Relaxed crystal structures

Sr2Cd2P2Se (R-3m), relaxed in r2SCAN:
{"group": "R-3m", "cell": {"a": 4.374, "c": 32.832}, "sites": [["Se", "3a", 0, 0, 0], ["Sr", "6c", 0, 0, 0.389], ["P", "6c", 0, 0, 0.2211], ["Cd", "6c", 0, 0, 0.1367]]}

Ca2Cd2P2Se (R-3m), relaxed in r2SCAN:
{"group": "R-3m", "cell": {"a": 4.265, "c": 31.36}, "sites": [["Se", "3a", 0, 0, 0], ["Ca", "6c", 0, 0, 0.3872], ["P", "6c", 0, 0, 0.2251], ["Cd", "6c", 0, 0, 0.1357]]}

Li4Cd2P2Se (P-3m1), relaxed in r2SCAN:
{"group": "P-3m1", "cell": {"a": 4.3, "c": 10.546}, "sites": [["Se", "1a", 0, 0, 0], ["Li", "2d", "1/3", "2/3", 0.0812], ["Li", "2c", 0, 0, 0.2427], ["P", "2d", "1/3", "2/3", 0.3264], ["Cd", "2d", "1/3", "2/3", 0.5937]]}

Sr3Cd2P2Se2 (R-3m), relaxed in r2SCAN:
{"group": "R-3m", "cell": {"a": 4.386, "c": 43.737}, "sites": [["Sr", "3a", 0, 0, 0], ["Se", "6c", 0, 0, 0.2916], ["Sr", "6c", 0, 0, 0.4168], ["P", "6c", 0, 0, 0.1259], ["Cd", "6c", 0, 0, 0.1892]]}

Ca3Cd2As2Se2 (R-3m), relaxed in r2SCAN:
{"group": "R-3m", "cell": {"a": 4.325, "c": 41.975}, "sites": [["Ca", "3a", 0, 0, 0], ["Se", "6c", 0, 0, 0.2934], ["Ca", "6c", 0, 0, 0.4131], ["As", "6c", 0, 0, 0.121], ["Cd", "6c", 0, 0, 0.1894]]}

Yb3Cd2As2Se2 (R-3m), relaxed in r2SCAN:
{"group": "R-3m", "cell": {"a": 4.285, "c": 41.313}, "sites": [["Yb", "3a", 0, 0, 0], ["Se", "6c", 0, 0, 0.2937], ["Yb", "6c", 0, 0, 0.4127], ["As", "6c", 0, 0, 0.1196], ["Cd", "6c", 0, 0, 0.1896]]}

Ca2YbCd2As2Se2 (R-3m), relaxed in r2SCAN:
{"group": "R-3m", "cell": {"a": 4.312, "c": 41.823}, "sites": [["Yb", "3a", 0, 0, 0], ["Se", "6c", 0, 0, 0.2943], ["Ca", "6c", 0, 0, 0.4128], ["As", "6c", 0, 0, 0.1207], ["Cd", "6c", 0, 0, 0.1895]]}

SrCa2Cd2As2Se2 (R-3m), relaxed in r2SCAN:
{"group": "R-3m", "cell": {"a": 4.372, "c": 42.665}, "sites": [["Sr", "3a", 0, 0, 0], ["Se", "6c", 0, 0, 0.2903], ["Ca", "6c", 0, 0, 0.4151], ["As", "6c", 0, 0, 0.1222], ["Cd", "6c", 0, 0, 0.1891]]}

Ca3CdZnAs2Se2 (R3m), relaxed in r2SCAN:
{"group": "R3m", "cell": {"a": 4.248, "c": 41.871}, "sites": [["Ca", "3a", 0, 0, 0], ["Se", "3a", 0, 0, 0.2932], ["Se", "3a", 0, 0, 0.7076], ["Ca", "3a", 0, 0, 0.4144], ["Ca", "3a", 0, 0, 0.5856], ["As", "3a", 0, 0, 0.1238], ["As", "3a", 0, 0, 0.8771], ["Cd", "3a", 0, 0, 0.1885], ["Zn", "3a", 0, 0, 0.8101]]}

Ca3Cd2As2Se2 (Pnnm), relaxed in r2SCAN:
{"group": "Pnnm", "cell": {"a": 6.843, "b": 15.919, "c": 4.326}, "sites": [["Ca", "2a", 0, 0, 0], ["Ca", "4g", 0.3183, 0.197, 0], ["As", "4g", 0.2353, 0.0781, 0.5], ["Cd", "4g", 0.6253, 0.0774, 0.5], ["Se", "4g", 0.7593, 0.1735, 0]]}

Ca3Cd2As2Se2 (R-3m), relaxed in r2SCAN:
{"group": "R-3m", "cell": {"a": 4.326, "c": 83.938}, "sites": [["Ca", "3a", 0, 0, 0], ["As", "6c", 0, 0, 0.3539], ["Cd", "6c", 0, 0, 0.3013], ["Cd", "6c", 0, 0, 0.3881], ["As", "6c", 0, 0, 0.2671], ["Ca", "6c", 0, 0, 0.0868], ["Se", "6c", 0, 0, 0.4401], ["Ca", "6c", 0, 0, 0.2066], ["Se", "6c", 0, 0, 0.1467], ["Ca", "3b", 0, 0, 0.5]]}
